Relaxed structures from a DFT study of the aqueous cleavage of the Ge-O bond of GeF3-OSiH3 (a cluster model of SiGe's oxide) by HF2⁻; 3 further explicit waters

They can include metastable forms and fragments. Learned potentials proposed many of the starting structures.

The reactants' complex (5 F, 1 Ge, 10 H, 4 O and 1 Si atoms, charge -1, singlet), relaxed in B3LYP-D4 in a continuum of water:
21
pbc="F F F"
F 1.549 2.073 1.172
Ge 2 0.429 0.875
F 2.77 0.414 -0.672
F 3.24 0.065 2.028
O 0.647 -0.612 0.982
Si 0.219 -2.155 1.484
F -2.039 -1.348 -0.695
F -2.707 0.417 0.589
O -1.224 2.581 0.147
O 0.103 1.951 -2.249
O -0.008 -0.852 -2.331
H 1.216 -2.603 2.484
H -1.119 -2.054 2.096
H 0.231 -3.059 0.317
H -2.373 -0.464 -0.046
H -0.492 2.551 0.781
H -1.768 1.781 0.349
H -0.371 2.178 -1.418
H 0.081 0.968 -2.284
H 0.789 -1.198 -1.902
H -0.744 -1.064 -1.706

The products' complex (5 F, 1 Ge, 10 H, 4 O and 1 Si atoms, charge -1, singlet), relaxed in B3LYP-D4 in a continuum of water:
21
pbc="F F F"
F -1.845 -0.73 1.581
Ge -0.062 -1.174 1.636
F -0.494 -2.934 1.583
F 1.716 -1.613 1.569
O -0.602 1.167 -1.368
Si 0.594 2.319 -1.274
F 0.367 0.589 1.566
F -0.06 -1.165 3.444
O -2.743 1.39 0.146
O -0.113 -1.202 -0.339
O 2.216 -2.19 -1.089
H 1.887 1.616 -1.112
H 0.347 3.237 -0.138
H 0.628 3.105 -2.533
H 2.489 -2.096 -0.157
H -2.515 0.621 0.715
H -1.46 1.328 -0.872
H -3.579 1.152 -0.284
H -0.277 -0.299 -0.755
H 2.769 -1.56 -1.579
H 0.736 -1.561 -0.74

An intermediate (5 F, 1 Ge, 10 H, 4 O and 1 Si atoms, charge -1, singlet), relaxed in B3LYP-D4 in a continuum of water:
21
pbc="F F F"
F 0.526 1.023 -2.804
Ge -0.748 0.591 -1.571
F -1.914 1.746 -2.365
F -1.357 -0.772 -2.632
O 0.425 -0.613 -0.718
Si 0.883 -2.089 -1.307
F -2.062 0.209 -0.318
F -0.161 1.966 -0.489
O 1.405 2.254 1.653
O -1.72 -0.175 2.299
O 0.785 -0.237 1.77
H 1.992 -2.553 -0.433
H 1.376 -2.003 -2.702
H -0.212 -3.088 -1.235
H 0.909 2.31 0.804
H 2.331 2.434 1.428
H 1.113 0.728 1.842
H -2.102 -1.025 2.57
H -1.966 -0.062 1.35
H 0.684 -0.401 0.752
H -0.186 -0.244 2.105

An intermediate (5 F, 1 Ge, 10 H, 4 O and 1 Si atoms, charge -1, singlet), relaxed in B3LYP-D4 in a continuum of water:
21
pbc="F F F"
F 0.771 -1.127 3.682
Ge 0.097 -0.304 2.221
F 0.987 1.248 2.56
F 1.528 -0.883 1.22
O -0.574 0.617 0.613
Si -0.165 2.165 0.083
F -1.341 0.296 3.15
F -0.84 -1.764 1.687
O -1.961 -0.828 -0.842
O -0.225 -1.367 -2.783
O 2.047 -0.707 -1.432
H -0.619 3.168 1.066
H -0.896 2.324 -1.194
H 1.291 2.26 -0.147
H 1.847 -0.734 -0.471
H -2.046 -1.636 -0.31
H -1.186 0.004 -0.021
H -1.359 -1.07 -1.607
H -0.329 -0.764 -3.535
H 2.35 0.198 -1.599
H 0.622 -1.095 -2.343

An intermediate (5 F, 1 Ge, 10 H, 4 O and 1 Si atoms, charge -1, singlet), relaxed in B3LYP-D4 in a continuum of water:
21
pbc="F F F"
F 2.293 0.361 0.995
Ge 1.878 1.056 -0.592
F 3.195 1.692 -1.587
F 1.706 2.681 0.204
O 0.209 1.044 -1.172
Si -1.047 2.112 -0.988
F -1.821 -1.847 -0.948
F 2.18 -0.589 -1.333
O 0.465 -1.542 2.096
O 0.436 -2.487 -0.433
O -2.127 -0.72 1.581
H -1.418 2.251 0.441
H -0.708 3.443 -1.546
H -2.186 1.535 -1.739
H 1.068 -1.875 -0.869
H -0.44 -1.157 2.012
H 1.074 -0.803 1.918
H 0.502 -2.247 0.534
H -0.838 -2.123 -0.766
H -2.148 -1.021 0.648
H -2.273 0.237 1.543

An intermediate (5 F, 1 Ge, 10 H, 4 O and 1 Si atoms, charge -1, singlet), relaxed in B3LYP-D4 in a continuum of water:
21
pbc="F F F"
F 1.596 0.145 -1.469
Ge 0.514 -1.299 -1.234
F 1.933 -2.371 -0.874
F 0.604 -1.649 -3.021
O 0.231 -0.811 0.53
Si -0.881 -1.403 1.594
F -0.66 -2.69 -1.049
F 0.785 3.072 0.707
O -1.462 2.076 -0.461
O 1.819 1.065 1.507
O -1.063 -0.142 -1.726
H -2.266 -1.275 1.077
H -0.757 -0.58 2.824
H -0.624 -2.821 1.948
H 1.276 0.322 1.109
H 1.265 2.218 1.052
H -2.094 1.927 0.259
H 2.714 0.962 1.147
H -1.088 0.068 -2.675
H -1.179 0.733 -1.216
H -0.663 2.453 -0.029
